Relaxed crystal structures

AgMg2AlS4 (I-42m), relaxed in r2SCAN:
{"group": "I-42m", "cell": {"a": 5.712, "c": 10.737}, "sites": [["Ag", "2a", 0, 0, 0], ["Mg", "4d", 0, 0.5, 0.25], ["Al", "2b", 0, 0, 0.5], ["S", "8i", 0.2262, 0.2262, 0.377]]}
